Relaxed point defects in SnPbCa2Te4 (R-3m)

Each is one defect in a periodic cell, named by the atoms that it adds and removes. Nearby atoms may have rearranged, and its site needn't be the most stable one. Unless it was free, the lattice is the bulk crystal's, which may come from another functional.

One interstitial Sn atom (Ca14Pb7Sn8Te28, charge +4), relaxed in r2SCAN+rVV10:
57
Lattice="-11.2848 -3.9092 0 -9.0279 7.8184 0 -2.257 -1.3031 -14.8903" pbc="T T T"
Sn -15.707 -1.299 -14.865
Sn -2.42 -1.278 -14.877
Sn -9.043 2.522 -14.882
Sn -16.228 3.637 -14.198
Te -13.728 5.101 -13.104
Te -13.543 -2.606 -13.037
Te -11.222 1.249 -13.026
Te -20.421 1.28 -13.039
Te -6.761 1.368 -13.035
Te -9.061 -2.534 -12.908
Te -15.725 1.231 -12.863
Ca -4.53 0.011 -11.171
Ca -11.319 -3.935 -11.106
Ca -13.424 -0.045 -11.066
Ca -18.119 0.051 -11.097
Ca -8.931 0.06 -11.052
Ca -11.383 3.835 -11.127
Ca -15.777 3.915 -10.854
Te -15.807 -1.276 -9.418
Te -11.203 -1.322 -9.353
Te -11.329 6.478 -9.433
Te -6.717 -1.253 -9.311
Te -18.1 2.614 -9.319
Te -13.513 2.554 -9.288
Te -9.056 2.645 -9.35
Pb -13.562 -2.63 -7.48
Pb -8.983 -2.581 -7.403
Pb -15.833 1.288 -7.423
Pb -11.27 1.295 -7.38
Pb -6.761 1.329 -7.415
Pb -13.513 5.198 -7.394
Pb -9.079 5.231 -7.426
Te -11.267 -3.871 -5.52
Te -13.58 -0.032 -5.512
Te -9.009 0.005 -5.462
Te -4.511 -0.022 -5.481
Te -15.776 3.906 -5.464
Te -11.302 3.925 -5.45
Te -6.812 3.919 -5.516
Ca -11.317 -1.282 -3.787
Ca -18.056 2.595 -3.79
Ca -4.57 2.586 -3.78
Ca -11.186 6.586 -3.751
Ca -6.795 -1.291 -3.721
Ca -13.542 2.541 -3.74
Ca -9.036 2.633 -3.739
Te -13.45 5.24 -2.005
Te -9.091 -2.648 -1.833
Te -15.819 1.305 -1.831
Te -11.239 1.27 -1.848
Te -6.785 1.339 -1.85
Te -2.272 1.393 -1.842
Te -8.98 5.226 -1.825
Sn -16.414 3.563 -0.178
Sn -4.529 0.446 -0.094
Sn -10.872 3.726 -0.097
Sn -9.073 -0.023 -0.006

One interstitial Sn atom (Ca14Pb7Sn8Te28, charge +2), relaxed in r2SCAN+rVV10:
57
Lattice="-11.2848 -3.9092 0 -9.0279 7.8184 0 -2.257 -1.3031 -14.8903" pbc="T T T"
Sn -11.277 -1.38 -14.804
Sn -2.343 -1.277 -14.822
Sn -15.741 -1.242 -14.806
Sn -15.864 3.854 -14.337
Te -20.362 1.306 -13.053
Te -6.791 1.293 -13.061
Te -13.562 -2.601 -13.033
Te -11.274 1.303 -13.046
Te -13.398 5.269 -12.952
Te -9.209 -2.537 -12.867
Te -15.78 1.107 -12.862
Ca -11.339 -3.917 -11.105
Ca -18.086 0.008 -11.121
Ca -13.508 -0.029 -11.111
Ca -9.009 0.01 -11.113
Ca -4.502 0.009 -11.141
Ca -11.309 3.874 -11.101
Ca -15.804 3.906 -11.046
Te -15.805 -1.309 -9.366
Te -11.27 -1.293 -9.353
Te -6.75 -1.283 -9.362
Te -18.073 2.61 -9.352
Te -9.03 2.608 -9.364
Te -13.547 2.59 -9.341
Te -11.293 6.501 -9.346
Pb -13.551 -2.605 -7.454
Pb -9.012 -2.592 -7.447
Pb -15.83 1.295 -7.434
Pb -11.291 1.299 -7.425
Pb -6.738 1.314 -7.434
Pb -13.538 5.207 -7.415
Pb -9.044 5.207 -7.43
Te -11.246 -3.887 -5.52
Te -13.555 -0.028 -5.496
Te -9.046 0.013 -5.499
Te -4.511 0.027 -5.532
Te -15.817 3.895 -5.531
Te -11.277 3.895 -5.524
Te -6.786 3.905 -5.496
Ca -6.806 -1.276 -3.782
Ca -18.038 2.607 -3.75
Ca -13.542 2.558 -3.77
Ca -11.211 6.567 -3.793
Ca -11.285 -1.3 -3.744
Ca -9.039 2.619 -3.745
Ca -4.531 2.608 -3.742
Te -13.5 5.245 -2.31
Te -9.015 -2.611 -1.847
Te -15.812 1.337 -1.828
Te -11.259 1.311 -1.837
Te -6.755 1.332 -1.838
Te -2.266 1.337 -1.846
Te -9.007 5.203 -1.848
Sn -4.516 0.395 -0.144
Sn -16.195 3.702 -0.088
Sn -10.918 3.717 -0.117
Sn -6.771 3.901 -0.012

One interstitial Sn atom (Ca14Pb7Sn8Te28, charge +3, atomic moments summing to 0.6 μB), relaxed in r2SCAN+rVV10:
57
Lattice="-11.2848 -3.9092 0 -9.0279 7.8184 0 -2.257 -1.3031 -14.8903" pbc="T T T"
Sn -11.312 -1.338 -14.85
Sn -9.043 2.532 -14.883
Sn -15.723 -1.276 -14.827
Sn -2.401 -1.286 -14.841
Sn -16.129 3.688 -14.26
Te -13.553 -2.609 -13.028
Te -20.412 1.289 -13.035
Te -11.259 1.276 -13.033
Te -6.777 1.329 -13.037
Te -13.58 5.177 -13.032
Te -9.139 -2.525 -12.87
Te -15.757 1.154 -12.839
Ca -4.52 0.001 -11.157
Ca -11.329 -3.924 -11.096
Ca -18.111 0.022 -11.099
Ca -13.469 -0.044 -11.074
Ca -8.976 0.043 -11.073
Ca -11.368 3.852 -11.11
Ca -15.788 3.914 -10.935
Te -15.81 -1.305 -9.378
Te -11.315 6.489 -9.383
Te -11.239 -1.306 -9.335
Te -6.733 -1.265 -9.33
Te -18.089 2.608 -9.33
Te -13.536 2.568 -9.3
Te -9.055 2.633 -9.348
Pb -13.557 -2.619 -7.458
Pb -8.99 -2.588 -7.419
Pb -15.84 1.286 -7.421
Pb -11.282 1.3 -7.389
Pb -6.755 1.319 -7.417
Pb -13.527 5.199 -7.398
Pb -9.064 5.22 -7.421
Te -11.254 -3.874 -5.523
Te -13.576 -0.03 -5.501
Te -9.033 0.003 -5.476
Te -4.513 -0.003 -5.505
Te -15.792 3.896 -5.495
Te -11.29 3.912 -5.483
Te -6.803 3.907 -5.5
Ca -11.314 -1.285 -3.761
Ca -6.803 -1.289 -3.75
Ca -18.048 2.598 -3.773
Ca -13.541 2.551 -3.751
Ca -4.558 2.585 -3.759
Ca -11.185 6.583 -3.77
Ca -9.039 2.621 -3.73
Te -13.462 5.253 -2.165
Te -9.068 -2.631 -1.838
Te -15.816 1.311 -1.829
Te -11.253 1.289 -1.835
Te -6.774 1.329 -1.836
Te -2.272 1.364 -1.835
Te -8.989 5.216 -1.832
Sn -16.362 3.601 -0.156
Sn -4.51 0.389 -0.096
Sn -10.918 3.754 -0.102

One interstitial Sn atom (Ca14Pb7Sn8Te28, charge +1, atomic moments summing to 0.6 μB), loosely relaxed in r2SCAN+rVV10:
57
Lattice="-11.2848 -3.9092 0 -9.0279 7.8184 0 -2.257 -1.3031 -14.8903" pbc="T T T"
Sn -13.535 -5.209 -14.871
Sn -18.183 2.396 -14.852
Sn -11.31 -1.403 -14.817
Sn -15.743 -1.276 -14.813
Sn -15.866 4.529 -14.406
Te -13.574 -2.623 -13.019
Te -15.778 1.148 -12.963
Te -20.329 1.283 -13.045
Te -11.309 1.282 -13.044
Te -6.812 1.352 -12.9
Te -13.311 5.26 -12.913
Te -9.311 -2.55 -12.796
Ca -11.39 -3.973 -11.078
Ca -18.049 0.031 -11.114
Ca -13.535 -0.036 -11.142
Ca -9.053 0.011 -11.102
Ca -4.513 -0.001 -11.133
Ca -11.267 3.825 -11.096
Ca -15.8 3.876 -11.149
Te -15.785 -1.314 -9.353
Te -6.769 -1.313 -9.382
Te -13.562 2.574 -9.353
Te -11.303 -1.32 -9.349
Te -18.051 2.611 -9.35
Te -9.001 2.6 -9.339
Te -11.319 6.451 -9.321
Pb -9.016 -2.603 -7.453
Pb -13.544 -2.637 -7.446
Pb -15.817 1.278 -7.425
Pb -11.292 1.276 -7.445
Pb -6.723 1.294 -7.436
Pb -13.588 5.181 -7.424
Pb -9.034 5.191 -7.419
Te -11.307 3.875 -5.556
Te -11.231 -3.912 -5.525
Te -13.541 -0.08 -5.513
Te -9.015 0.019 -5.526
Te -4.51 0.002 -5.525
Te -15.838 3.862 -5.521
Te -6.777 3.889 -5.489
Ca -6.785 -1.321 -3.761
Ca -13.558 2.484 -3.771
Ca -9.09 2.638 -3.756
Ca -11.209 6.531 -3.798
Ca -11.193 -1.304 -3.749
Ca -18.052 2.589 -3.688
Ca -4.523 2.578 -3.707
Te -13.463 5.14 -2.315
Te -6.909 1.311 -1.919
Te -2.109 1.306 -1.946
Te -8.962 -2.629 -1.821
Te -15.81 1.292 -1.818
Te -11.29 1.282 -1.83
Te -9.029 5.188 -1.825
Sn -4.525 0.778 -0.295
Sn -11.143 3.726 -0.031
Sn -6.843 3.929 0.001

Te in place of one Ca atom (Ca13Pb7Sn7Te29, charge -2), relaxed in r2SCAN+rVV10:
56
Lattice="-11.2848 -3.9092 0 -9.0279 7.8184 0 -2.257 -1.3031 -14.8903" pbc="T T T"
Sn -6.748 -0.99 -14.765
Sn -18.2 2.399 -14.766
Te -13.513 -2.596 -13.057
Te -11.333 1.333 -13.105
Te -13.524 5.267 -13.054
Te -9.065 -2.564 -12.991
Te -20.418 1.26 -12.959
Te -15.794 1.354 -13.019
Te -6.68 1.475 -12.874
Ca -11.274 -3.922 -11.227
Ca -13.535 0.015 -11.235
Ca -4.472 0.031 -11.188
Ca -9.006 0.056 -11.24
Ca -11.354 3.888 -11.2
Ca -15.763 3.965 -11.241
Ca -18.029 0.106 -11.136
Te -11.237 -1.327 -9.492
Te -9.06 2.655 -9.468
Te -15.755 -1.264 -9.386
Te -6.731 -1.264 -9.419
Te -13.546 2.6 -9.385
Te -17.977 2.7 -9.408
Te -11.257 6.515 -9.409
Pb -13.492 -2.645 -7.456
Pb -11.188 1.206 -7.533
Pb -15.784 1.299 -7.463
Pb -6.741 1.304 -7.451
Pb -8.961 5.25 -7.491
Pb -13.523 5.262 -7.453
Pb -9.091 -2.607 -7.358
Te -11.131 3.759 -5.845
Te -4.56 0.128 -5.681
Te -13.513 -0.058 -5.558
Te -11.286 -3.93 -5.524
Te -8.964 -0.01 -5.457
Te -15.792 3.901 -5.528
Te -6.758 3.926 -5.512
Ca -13.501 2.508 -3.799
Ca -6.511 -1.351 -3.688
Ca -11.263 -1.346 -3.706
Ca -18.052 2.629 -3.718
Ca -4.494 2.584 -3.732
Ca -9.064 2.673 -3.703
Te -12.294 5.22 -3.417
Te -9.001 -2.595 -1.878
Te -15.746 1.333 -1.891
Te -11.257 1.275 -1.878
Te -6.756 1.36 -1.897
Te -2.267 1.337 -1.843
Te -8.847 5.206 -1.787
Te -13.951 5.511 -1.176
Sn -11.29 -3.909 -0.09
Sn -13.513 -0.083 -0.054
Sn -6.804 3.943 -0.067
Sn -11.34 3.99 -0.108
Sn -9.006 -0.015 -0.02

Te in place of one Ca atom (Ca13Pb7Sn7Te29, charge -4), loosely relaxed in r2SCAN+rVV10:
56
Lattice="-11.2848 -3.9092 0 -9.0279 7.8184 0 -2.257 -1.3031 -14.8903" pbc="T T T"
Sn -11.288 -1.296 -14.812
Sn -15.771 -1.046 -14.73
Sn -8.809 2.434 -14.72
Sn -18.29 2.522 -14.747
Te -13.506 -2.569 -13.051
Te -9.082 -2.575 -13.051
Te -11.273 1.25 -13.041
Te -13.543 5.184 -13.017
Te -6.513 1.27 -12.89
Te -15.904 1.518 -12.884
Te -9.143 5.01 -12.902
Ca -11.287 -3.954 -11.291
Ca -13.571 0.033 -11.272
Ca -8.977 0.022 -11.258
Ca -18.057 -0.016 -11.198
Ca -4.385 -0.05 -11.217
Ca -11.359 3.829 -11.208
Ca -15.837 4.039 -11.208
Te -11.279 -1.336 -9.455
Te -15.747 -1.297 -9.374
Te -6.708 -1.24 -9.39
Te -18.073 2.62 -9.382
Te -13.597 2.625 -9.379
Te -9.061 2.601 -9.375
Te -11.244 6.487 -9.373
Pb -9.126 -2.642 -7.457
Pb -15.811 1.295 -7.507
Pb -11.297 1.389 -7.453
Pb -13.506 -2.633 -7.427
Pb -6.693 1.271 -7.434
Pb -9.053 5.224 -7.406
Pb -13.504 5.251 -7.383
Te -13.585 0.003 -5.556
Te -9.043 0.008 -5.586
Te -15.801 3.887 -5.562
Te -11.243 -3.889 -5.541
Te -4.552 0.021 -5.539
Te -11.285 3.856 -5.537
Te -6.76 3.93 -5.54
Ca -6.844 -1.318 -3.758
Ca -11.291 -1.241 -3.741
Ca -18.024 2.62 -3.694
Ca -13.559 2.589 -3.701
Ca -8.972 2.561 -3.733
Ca -4.546 2.633 -3.694
Te -11.265 6.505 -2.526
Te -9.148 -2.607 -1.944
Te -6.697 1.204 -1.923
Te -11.24 1.409 -1.929
Te -15.779 1.317 -1.813
Te -14.17 4.91 -1.76
Te -13.537 -1.898 -1.736
Te -8.412 4.834 -1.736
Sn -4.182 -0.226 -0.569
Sn -11.244 4.283 -0.565
Sn -9.381 7.649 -0.595

Te in place of one Ca atom (Ca13Pb7Sn7Te29, charge -3, atomic moments summing to 0.6 μB), relaxed in r2SCAN+rVV10:
56
Lattice="-11.2848 -3.9092 0 -9.0279 7.8184 0 -2.257 -1.3031 -14.8903" pbc="T T T"
Sn -11.285 -1.307 -14.839
Sn -15.752 -1.079 -14.792
Sn -8.806 2.457 -14.801
Sn -18.263 2.512 -14.716
Te -13.521 -2.586 -13.079
Te -9.071 -2.591 -13.059
Te -11.247 1.267 -13.067
Te -20.412 1.165 -12.969
Te -6.569 1.252 -12.955
Te -13.527 5.201 -13.011
Te -15.88 1.503 -12.92
Ca -11.29 -3.928 -11.274
Ca -13.553 0.023 -11.279
Ca -18.054 -0.016 -11.221
Ca -8.985 0.019 -11.243
Ca -4.415 -0.026 -11.211
Ca -11.331 3.844 -11.208
Ca -15.832 4.022 -11.197
Te -11.282 -1.326 -9.454
Te -15.754 -1.294 -9.395
Te -6.721 -1.247 -9.392
Te -18.072 2.615 -9.394
Te -13.58 2.624 -9.403
Te -9.045 2.619 -9.397
Te -11.25 6.495 -9.389
Pb -15.809 1.299 -7.51
Pb -11.296 1.4 -7.454
Pb -13.502 -2.632 -7.423
Pb -9.132 -2.646 -7.448
Pb -6.685 1.268 -7.428
Pb -9.052 5.23 -7.409
Pb -13.503 5.254 -7.397
Te -13.572 0.011 -5.554
Te -9.048 0.011 -5.578
Te -15.796 3.902 -5.568
Te -11.264 -3.896 -5.516
Te -4.538 0.014 -5.53
Te -11.284 3.869 -5.543
Te -6.761 3.932 -5.543
Ca -6.85 -1.297 -3.765
Ca -11.281 -1.251 -3.742
Ca -18.009 2.63 -3.718
Ca -13.543 2.604 -3.72
Ca -8.985 2.578 -3.744
Ca -4.541 2.633 -3.719
Te -11.397 6.335 -2.445
Te -9.144 -2.631 -1.902
Te -6.701 1.236 -1.905
Te -11.242 1.403 -1.918
Te -13.54 -1.982 -1.767
Te -15.768 1.328 -1.823
Te -8.456 4.896 -1.758
Te -14.142 4.952 -1.758
Sn -9.386 7.665 -0.516
Sn -4.232 -0.168 -0.411
Sn -11.186 4.184 -0.394

Ca in place of one Te atom (Ca15Pb7Sn7Te27, charge +2), relaxed in r2SCAN+rVV10:
56
Lattice="-11.2848 -3.9092 0 -9.0279 7.8184 0 -2.257 -1.3031 -14.8903" pbc="T T T"
Sn -13.164 -5.035 -14.594
Sn -7.177 -1.054 -14.635
Sn -13.539 2.132 -14.633
Te -13.53 -2.563 -13.013
Te -9.085 -2.603 -13.01
Te -15.809 1.22 -13.002
Te -11.273 1.241 -12.998
Te -20.223 1.323 -12.982
Te -6.827 1.356 -13.005
Ca -4.511 -0.013 -11.211
Ca -15.786 3.903 -11.2
Ca -11.298 3.937 -11.217
Ca -11.304 -3.897 -11.102
Ca -18.049 0.007 -11.072
Ca -13.527 0.002 -11.096
Ca -9.026 -0.021 -11.113
Te -15.798 -1.33 -9.372
Te -6.739 -1.318 -9.432
Te -18.02 2.636 -9.371
Te -13.54 2.639 -9.407
Te -9.064 2.616 -9.395
Te -11.313 6.509 -9.405
Te -11.268 -1.298 -9.345
Pb -13.534 -2.604 -7.43
Pb -9 -2.575 -7.416
Pb -15.789 1.312 -7.412
Pb -11.296 1.296 -7.424
Pb -6.791 1.297 -7.433
Pb -13.562 5.214 -7.443
Pb -9.035 5.203 -7.449
Te -11.257 -3.921 -5.525
Te -13.533 -0.009 -5.48
Te -9.037 0.021 -5.457
Te -4.533 0.018 -5.521
Te -15.802 3.915 -5.487
Te -11.309 3.903 -5.524
Te -6.78 3.891 -5.502
Ca -11.286 6.524 -3.812
Ca -11.283 -1.36 -3.702
Ca -6.74 -1.282 -3.697
Ca -18.063 2.59 -3.697
Ca -13.551 2.618 -3.699
Ca -4.495 2.601 -3.689
Ca -9.069 2.659 -3.703
Te -2.244 1.292 -1.85
Te -13.518 5.221 -1.893
Te -9.035 5.244 -1.853
Te -8.978 -2.608 -1.82
Te -15.799 1.304 -1.828
Te -11.287 1.283 -1.812
Te -6.796 1.351 -1.809
Sn -15.671 3.905 -0.063
Ca -11.316 6.5 -0.068
Sn -13.605 -0.1 -0.05
Sn -9.038 -0.037 -0.016
Sn -6.833 4.023 -0.042

Ca in place of one Te atom (Ca15Pb7Sn7Te27, charge +4), relaxed in r2SCAN+rVV10:
56
Lattice="-11.2848 -3.9092 0 -9.0279 7.8184 0 -2.257 -1.3031 -14.8903" pbc="T T T"
Sn -11.306 -1.309 -14.804
Sn -13.119 -4.987 -14.744
Sn -7.212 -1.05 -14.731
Sn -13.525 2.12 -14.732
Te -13.557 -2.601 -13.016
Te -9.048 -2.619 -13.012
Te -20.277 1.319 -13.01
Te -15.784 1.261 -13.016
Te -11.287 1.295 -13.008
Te -6.808 1.311 -13.019
Ca -11.321 -3.897 -11.102
Ca -18.047 0.01 -11.097
Ca -13.515 0.02 -11.097
Ca -9.022 -0.045 -11.118
Ca -4.518 0.196 -11.028
Ca -15.945 3.799 -11.039
Ca -11.129 3.833 -11.034
Te -6.715 -1.337 -9.468
Te -11.273 -1.302 -9.358
Te -13.537 2.666 -9.426
Te -11.342 6.493 -9.443
Te -15.794 -1.212 -9.302
Te -8.963 2.547 -9.335
Te -18.123 2.583 -9.312
Pb -13.511 -2.594 -7.425
Pb -9.01 -2.576 -7.42
Pb -11.297 1.271 -7.419
Pb -6.743 1.277 -7.382
Pb -15.8 1.366 -7.356
Pb -13.568 5.223 -7.441
Pb -9.073 5.161 -7.404
Te -11.24 -3.924 -5.54
Te -13.538 -0.009 -5.492
Te -4.502 0.024 -5.516
Te -15.819 3.947 -5.465
Te -11.335 3.862 -5.523
Te -6.782 3.885 -5.507
Te -9.039 0.012 -5.448
Ca -11.271 6.505 -3.899
Ca -11.293 -1.364 -3.754
Ca -6.72 -1.264 -3.738
Ca -18.048 2.583 -3.721
Ca -13.576 2.602 -3.718
Ca -4.51 2.618 -3.719
Ca -9.074 2.651 -3.744
Te -2.257 1.337 -1.899
Te -13.55 5.201 -1.923
Te -9.008 5.22 -1.887
Te -9.033 -2.593 -1.777
Te -15.793 1.303 -1.819
Te -11.272 1.313 -1.772
Te -6.783 1.297 -1.764
Ca -11.309 6.52 -0.297
Sn -13.632 -0.1 -0.029
Sn -15.631 3.874 -0.035
Sn -6.804 4.054 -0.024

Ca in place of one Te atom (Ca15Pb7Sn7Te27, charge -2), loosely relaxed in r2SCAN+rVV10:
56
Lattice="-11.2848 -3.9092 0 -9.0279 7.8184 0 -2.257 -1.3031 -14.8903" pbc="T T T"
Ca -13.537 2.646 -14.888
Sn -6.487 -1.48 -14.676
Sn -11.557 6.355 -14.673
Te -15.808 1.279 -13.054
Te -11.275 1.275 -13.067
Te -13.54 -2.563 -13.035
Te -9.053 -2.62 -13.045
Te -20.302 1.314 -13.039
Te -6.798 1.339 -13.036
Sn -13.545 5.176 -12.998
Ca -4.523 -0.022 -11.264
Ca -15.771 3.923 -11.262
Ca -11.307 3.929 -11.268
Ca -11.293 -3.911 -11.235
Ca -18.051 0.016 -11.238
Ca -13.549 0.011 -11.23
Ca -9.034 0.008 -11.245
Te -15.792 -1.288 -9.39
Te -11.275 -1.293 -9.399
Te -6.796 -1.287 -9.379
Te -18.043 2.621 -9.399
Te -13.534 2.606 -9.383
Te -9.033 2.622 -9.402
Te -11.277 6.538 -9.38
Pb -13.536 -2.609 -7.463
Pb -9.023 -2.595 -7.451
Pb -15.792 1.302 -7.451
Pb -11.292 1.307 -7.458
Pb -6.791 1.315 -7.475
Pb -13.552 5.214 -7.475
Pb -9.019 5.243 -7.47
Te -11.291 -3.903 -5.514
Te -13.54 -0.005 -5.509
Te -9.026 0.004 -5.529
Te -4.515 0.01 -5.539
Te -15.8 3.915 -5.517
Te -11.308 3.922 -5.538
Te -6.777 3.924 -5.528
Ca -11.258 -1.293 -3.658
Ca -6.73 -1.276 -3.669
Ca -18.073 2.617 -3.674
Ca -13.539 2.608 -3.687
Ca -9.057 2.625 -3.699
Ca -4.535 2.6 -3.68
Ca -11.291 6.531 -3.682
Te -8.943 -2.573 -1.92
Te -15.8 1.309 -1.886
Te -11.292 1.314 -1.86
Te -2.253 1.33 -1.913
Te -6.838 1.367 -1.929
Te -13.52 5.195 -1.892
Te -9.037 5.211 -1.903
Sn -8.972 -0.039 -0.062
Sn -13.526 -0.037 -0.002
Sn -6.766 3.848 -0.047
Sn -15.859 3.933 -0.045

Ca in place of one Te atom (Ca15Pb7Sn7Te27, charge -4), relaxed in r2SCAN+rVV10:
56
Lattice="-11.2848 -3.9092 0 -9.0279 7.8184 0 -2.257 -1.3031 -14.8903" pbc="T T T"
Sn -11.315 -1.278 -14.885
Sn -6.797 -1.325 -14.881
Sn -13.51 2.624 -14.853
Te -9.059 -2.715 -13.11
Te -11.343 1.322 -13.079
Te -6.532 1.351 -13.081
Te -13.524 -2.678 -13.036
Te -20.421 1.347 -13.001
Te -15.799 1.276 -13.023
Te -13.617 5.292 -13.014
Ca -8.772 0.006 -11.56
Ca -13.509 -0.123 -11.187
Ca -18.186 0.035 -11.241
Ca -15.872 3.893 -11.184
Ca -11.373 -3.968 -11.068
Ca -11.486 4.032 -11.147
Ca -4.349 0.054 -10.908
Te -9.337 2.449 -9.875
Te -10.558 -1.408 -9.743
Te -13.663 2.486 -9.471
Te -6.76 -1.331 -9.437
Te -18.052 2.563 -9.351
Te -16.292 -1.234 -9.281
Pb -13.381 -2.113 -8.79
Pb -13.425 5.192 -8.165
Pb -8.925 4.613 -7.82
Pb -11.972 0.435 -7.698
Pb -7.372 1.918 -7.475
Pb -8.904 -2.594 -7.339
Ca -2.02 -0.873 -7.21
Pb -15.859 1.202 -7.241
Te -4.46 -0.032 -5.466
Te -11.227 4.017 -5.526
Te -9.126 -0.038 -5.424
Te -15.777 3.888 -5.413
Te -11.155 -3.897 -5.307
Te -13.634 0.085 -5.161
Te -6.566 3.939 -5.099
Ca -6.748 -1.267 -3.794
Ca -9.04 2.646 -3.779
Ca -11.306 -1.293 -3.652
Ca -13.457 2.743 -3.718
Ca -4.443 2.438 -3.608
Ca -17.973 2.655 -3.592
Ca -11.263 6.515 -3.615
Te -9.001 -2.567 -1.795
Te -15.703 1.307 -1.778
Te -6.813 1.302 -1.816
Te -2.221 1.286 -1.757
Te -11.217 1.391 -1.844
Te -8.973 5.19 -1.78
Te -13.571 5.254 -1.8
Sn -11.279 -3.884 -0.004
Sn -13.453 0.056 -0.013
Sn -15.786 3.866 -0.002
Sn -6.72 3.913 -0.005

Ca in place of one Te atom (Ca15Pb7Sn7Te27, charge +3, atomic moments summing to 0.3 μB), relaxed in r2SCAN+rVV10:
56
Lattice="-11.2848 -3.9092 0 -9.0279 7.8184 0 -2.257 -1.3031 -14.8903" pbc="T T T"
Sn -11.296 -1.322 -14.851
Sn -13.123 -4.999 -14.695
Sn -7.206 -1.041 -14.694
Sn -13.53 2.111 -14.697
Te -13.537 -2.581 -13.015
Te -9.067 -2.609 -13.008
Te -15.793 1.239 -13.009
Te -20.25 1.323 -12.998
Te -11.278 1.267 -13.003
Te -6.821 1.335 -13.008
Ca -11.312 -3.895 -11.096
Ca -18.047 0.01 -11.079
Ca -13.521 0.008 -11.093
Ca -9.026 -0.03 -11.11
Ca -4.512 0.059 -11.131
Ca -15.838 3.868 -11.132
Ca -11.243 3.901 -11.136
Te -6.735 -1.322 -9.432
Te -13.541 2.643 -9.405
Te -9.03 2.593 -9.371
Te -11.319 6.505 -9.407
Te -15.796 -1.293 -9.346
Te -11.272 -1.299 -9.344
Te -18.06 2.622 -9.349
Pb -13.525 -2.601 -7.426
Pb -9.008 -2.577 -7.415
Pb -15.794 1.331 -7.395
Pb -11.296 1.29 -7.419
Pb -6.774 1.29 -7.415
Pb -13.564 5.217 -7.441
Pb -9.049 5.186 -7.43
Te -11.251 -3.925 -5.531
Te -13.535 -0.008 -5.488
Te -9.037 0.014 -5.452
Te -4.525 0.021 -5.522
Te -15.811 3.925 -5.479
Te -11.316 3.891 -5.525
Te -6.779 3.888 -5.505
Ca -11.283 6.518 -3.851
Ca -11.292 -1.363 -3.73
Ca -6.732 -1.278 -3.72
Ca -18.057 2.582 -3.712
Ca -13.561 2.614 -3.713
Ca -4.5 2.609 -3.706
Ca -9.071 2.656 -3.729
Te -2.251 1.308 -1.869
Te -13.533 5.214 -1.904
Te -9.025 5.232 -1.865
Te -9.006 -2.603 -1.798
Te -15.794 1.305 -1.825
Te -11.28 1.295 -1.792
Te -6.787 1.323 -1.789
Ca -11.313 6.508 -0.142
Sn -13.625 -0.106 -0.034
Sn -15.643 3.886 -0.044
Sn -6.819 4.044 -0.032

Ca in place of one Te atom (Ca15Pb7Sn7Te27, charge +1, atomic moments summing to 0.5 μB), loosely relaxed in r2SCAN+rVV10:
56
Lattice="-11.2848 -3.9092 0 -9.0279 7.8184 0 -2.257 -1.3031 -14.8903" pbc="T T T"
Sn -7.194 -1.044 -14.659
Sn -13.629 2.249 -14.387
Sn -13.318 -5.055 -14.248
Te -9.085 -2.593 -13.02
Te -13.493 -2.479 -12.967
Te -15.865 1.137 -12.957
Te -11.257 1.24 -12.98
Te -20.186 1.325 -12.953
Te -6.82 1.345 -13.006
Ca -4.469 -0.026 -11.261
Ca -15.769 3.862 -11.276
Ca -11.345 3.968 -11.308
Ca -11.279 -3.885 -11.092
Ca -13.524 0.035 -11.065
Ca -9.023 -0.014 -11.123
Ca -18.062 -0.026 -11.042
Te -6.715 -1.337 -9.476
Te -15.785 -1.353 -9.369
Te -18.001 2.636 -9.374
Te -9.093 2.62 -9.399
Te -13.534 2.664 -9.404
Te -11.295 6.506 -9.405
Te -11.256 -1.296 -9.33
Pb -6.799 1.297 -7.458
Pb -13.563 5.221 -7.451
Pb -13.534 -2.613 -7.427
Pb -8.97 -2.579 -7.427
Pb -15.773 1.301 -7.414
Pb -11.288 1.3 -7.417
Pb -9.024 5.199 -7.449
Te -11.236 -3.923 -5.545
Te -13.53 -0.017 -5.491
Te -9.023 0.02 -5.482
Te -4.534 0.022 -5.538
Te -15.784 3.896 -5.501
Te -11.303 3.903 -5.53
Te -6.78 3.882 -5.503
Ca -11.276 6.529 -3.829
Ca -11.253 -1.367 -3.689
Ca -6.733 -1.294 -3.7
Ca -18.059 2.602 -3.682
Ca -13.528 2.6 -3.685
Ca -9.086 2.648 -3.684
Ca -4.487 2.598 -3.696
Te -8.917 -2.597 -1.873
Te -11.286 1.22 -1.865
Te -2.255 1.284 -1.893
Te -13.515 5.217 -1.907
Te -9.028 5.238 -1.86
Te -15.791 1.297 -1.834
Te -6.773 1.365 -1.809
Sn -13.574 -0.084 -0.097
Sn -9.089 -0.049 -0.099
Sn -15.746 3.944 -0.118
Ca -11.324 6.517 -0.122
Sn -6.873 4.026 -0.044
